Relaxed structures: Cs2TeO2F4

One point defect at a time was put into Cs2TeO2F4: O vacancy; F vacancy; Cs vacancy. The perfect cell has 36 atoms. Its lattice was held, and the atoms relaxed.

A neutral O vacancy in Cs2TeO2F4 (C2/m), 36-atom cell, relaxed in r2SCAN:
35
Lattice="0.3223 6.2926 -5.0515 -0.3223 6.2926 5.0515 10.9714 0 0.1423" pbc="T T T"
Te 11.263 6.293 -4.821
Cs 7.667 6.293 -3.404
Cs 9.162 3.108 -1.415
Cs 3.745 6.293 -1.405
Cs 9.162 9.477 -1.415
F 0.818 4.913 -1.219
F 0.818 7.673 -1.219
F 0.962 1.458 -1
F 6.236 1.714 -1.007
F 6.257 4.543 -1.006
F 6.257 8.042 -1.006
F 6.236 10.871 -1.007
F 0.962 11.127 -1
O 3.962 3.148 -0.917
O 9.481 6.293 -0.898
O 3.962 9.437 -0.917
Te 0.026 6.293 -0.073
Te 5.455 3.132 0.093
Te 5.455 9.453 0.093
O 1.543 6.293 0.906
O 6.935 3.13 1.116
O 6.935 9.456 1.116
F 10.024 1.588 1.223
F 4.636 1.717 1.188
F 4.671 4.572 1.182
F 10.244 4.878 1.185
F 10.244 7.707 1.185
F 4.671 8.013 1.182
F 4.636 10.868 1.188
F 10.024 10.997 1.223
Cs 1.773 3.214 1.602
Cs 7.36 6.293 1.649
Cs 1.773 9.371 1.602
Cs 3.357 6.293 3.445
O 9.233 6.293 4.136

A neutral O vacancy in Cs2TeO2F4 (C2/m), 36-atom cell, relaxed in PBEsol:
35
Lattice="0.3408 6.2536 -5.0904 -0.3408 6.2536 5.0904 10.8945 0 0.0983" pbc="T T T"
Te 11.189 6.254 -4.935
Cs 7.643 6.254 -3.476
Cs 9.088 3.094 -1.454
Cs 9.088 9.414 -1.454
Cs 3.728 6.254 -1.381
F 0.825 4.867 -1.247
F 0.825 7.641 -1.247
F 0.981 1.469 -1.007
F 6.198 1.683 -1.022
F 6.225 4.53 -1.021
O 9.394 6.254 -0.953
F 6.225 7.977 -1.021
F 6.198 10.825 -1.022
F 0.981 11.038 -1.007
O 3.912 3.131 -0.928
O 3.912 9.376 -0.928
Te 0.032 6.254 -0.091
Te 5.414 3.11 0.085
Te 5.414 9.398 0.085
O 1.559 6.254 0.892
O 6.905 3.106 1.109
F 10.173 4.828 1.134
F 10.173 7.679 1.134
O 6.905 9.401 1.109
F 9.935 1.583 1.174
F 4.588 1.689 1.188
F 4.628 4.563 1.183
F 4.628 7.945 1.183
F 4.588 10.818 1.188
F 9.935 10.924 1.174
Cs 1.762 3.2 1.6
Cs 7.326 6.254 1.606
Cs 1.762 9.307 1.6
Cs 3.315 6.254 3.457
O 9.122 6.254 4.084

A neutral F vacancy in Cs2TeO2F4 (C2/m), 36-atom cell, spin-polarized, relaxed in r2SCAN:
35
Lattice="0.3223 6.2926 -5.0515 -0.3223 6.2926 5.0515 10.9714 0 0.1423" pbc="T T T"
O 1.852 6.283 -4.063
F 10.53 4.884 -3.785
Cs 7.668 6.376 -3.495
Cs 9.198 3.123 -1.459
Cs 3.582 6.329 -1.488
Cs 9.136 9.442 -1.456
F 0.742 4.881 -1.128
F 0.726 7.702 -1.136
F 0.775 11.153 -1.104
O 3.864 3.051 -0.964
F 6.266 8.003 -0.955
F 6.279 10.811 -0.994
F 6.194 1.471 -0.937
O 9.419 6.28 -0.85
O 3.981 9.433 -0.842
Te 5.51 3.179 -0.086
Te 0.02 12.577 0.005
Te 10.933 6.29 0.13
Te 5.49 9.43 0.143
O 7.098 3.262 0.903
O 1.48 6.302 0.96
F 4.706 4.638 1.069
O 6.988 9.447 1.149
F 10.229 1.42 1.249
F 4.797 1.924 1.225
F 10.164 7.705 1.242
F 10.185 4.874 1.251
F 4.717 8.021 1.252
F 4.734 10.863 1.256
Cs 1.897 3.166 1.526
Cs 1.823 9.42 1.57
Cs 7.298 6.288 1.752
Cs 3.326 6.249 3.515
F 0.468 7.686 3.93
O 9.155 6.287 4.219

A neutral F vacancy in Cs2TeO2F4 (C2/m), 36-atom cell, spin-polarized, relaxed in PBEsol:
35
Lattice="0.3408 6.2536 -5.0904 -0.3408 6.2536 5.0904 10.8945 0 0.0983" pbc="T T T"
O 1.891 6.246 -4.11
Cs 7.654 6.344 -3.595
Cs 9.128 3.105 -1.496
Cs 3.53 6.298 -1.486
Cs 9.061 9.378 -1.489
F 0.736 4.831 -1.134
F 0.718 7.671 -1.148
F 0.776 11.063 -1.116
F 6.154 1.431 -0.973
O 3.803 3.023 -0.989
F 6.218 7.924 -0.972
F 6.245 10.753 -1.023
O 9.322 6.239 -0.887
O 3.929 9.379 -0.843
Te 5.463 3.15 -0.113
Te 0.024 12.498 0.002
Te 10.85 6.252 0.09
Te 5.455 9.37 0.134
O 7.075 3.258 0.853
F 4.672 4.652 1.021
O 1.492 6.267 0.956
O 6.971 9.383 1.13
F 10.157 1.43 1.212
F 4.759 1.902 1.227
F 10.108 4.83 1.226
F 10.084 7.679 1.211
F 10.136 11.091 1.235
F 4.677 7.958 1.26
F 4.711 10.814 1.264
Cs 1.897 3.15 1.49
Cs 1.824 9.364 1.565
Cs 7.253 6.245 1.729
Cs 3.273 6.205 3.534
F 0.449 7.654 3.952
O 9.047 6.245 4.217

A neutral Cs vacancy in Cs2TeO2F4 (C2/m), 36-atom cell, spin-polarized, relaxed in r2SCAN:
35
Lattice="0.3223 6.2926 -5.0515 -0.3223 6.2926 5.0515 10.9714 0 0.1423" pbc="T T T"
O 1.784 6.293 -4.159
Cs 7.588 6.293 -3.343
Cs 9.158 3.158 -1.462
Cs 9.158 9.427 -1.462
F 6.306 1.729 -1.053
F 6.243 4.514 -1.071
F 6.243 8.071 -1.071
F 6.306 10.856 -1.053
F 0.801 4.893 -1.006
F 0.801 7.692 -1.006
O 3.99 3.037 -0.923
O 9.493 6.293 -0.855
O 3.99 9.548 -0.923
Te 0.002 6.293 0.048
Te 5.516 3.129 0.055
Te 5.516 9.457 0.055
O 7.046 3.162 1.028
O 7.046 9.424 1.028
F 10.151 1.403 1.209
F 4.802 1.715 1.162
F 4.722 4.479 1.18
O 1.442 6.293 1.155
F 4.722 8.106 1.18
F 4.802 10.87 1.162
F 10.151 11.182 1.209
F 10.152 4.895 1.267
F 10.152 7.691 1.267
Cs 7.265 6.293 1.612
Cs 1.915 2.94 1.701
Cs 1.915 9.645 1.701
Cs 3.309 6.293 3.55
F 0.374 4.874 3.87
F 0.374 7.711 3.87
O 9.066 6.293 4.157
Te 10.588 6.293 5.125

A neutral Cs vacancy in Cs2TeO2F4 (C2/m), 36-atom cell, spin-polarized, relaxed in PBEsol:
35
Lattice="0.3408 6.2536 -5.0904 -0.3408 6.2536 5.0904 10.8945 0 0.0983" pbc="T T T"
O 1.818 6.254 -4.2
Cs 7.561 6.254 -3.405
Cs 9.081 3.141 -1.493
Cs 9.081 9.367 -1.493
F 6.279 1.688 -1.091
F 6.208 4.491 -1.113
F 6.208 8.016 -1.113
F 6.279 10.82 -1.091
F 0.793 4.838 -1.004
F 0.793 7.669 -1.004
O 3.938 2.99 -0.949
O 9.407 6.254 -0.893
O 3.938 9.517 -0.949
Te 5.476 3.095 0.021
Te 5.476 9.412 0.021
Te 0.004 6.254 0.065
O 7.02 3.135 0.994
O 7.02 9.372 0.994
F 4.773 1.672 1.149
F 4.773 10.836 1.149
F 10.077 1.409 1.178
F 4.683 4.457 1.156
F 10.054 4.842 1.233
O 1.444 6.254 1.177
F 10.054 7.665 1.233
F 4.683 8.05 1.156
F 10.077 11.098 1.178
Cs 7.214 6.254 1.568
Cs 1.932 2.894 1.717
Cs 1.932 9.614 1.717
Cs 3.252 6.254 3.551
F 0.349 4.824 3.91
F 0.349 7.683 3.91
O 8.952 6.254 4.157
Te 10.49 6.254 5.122
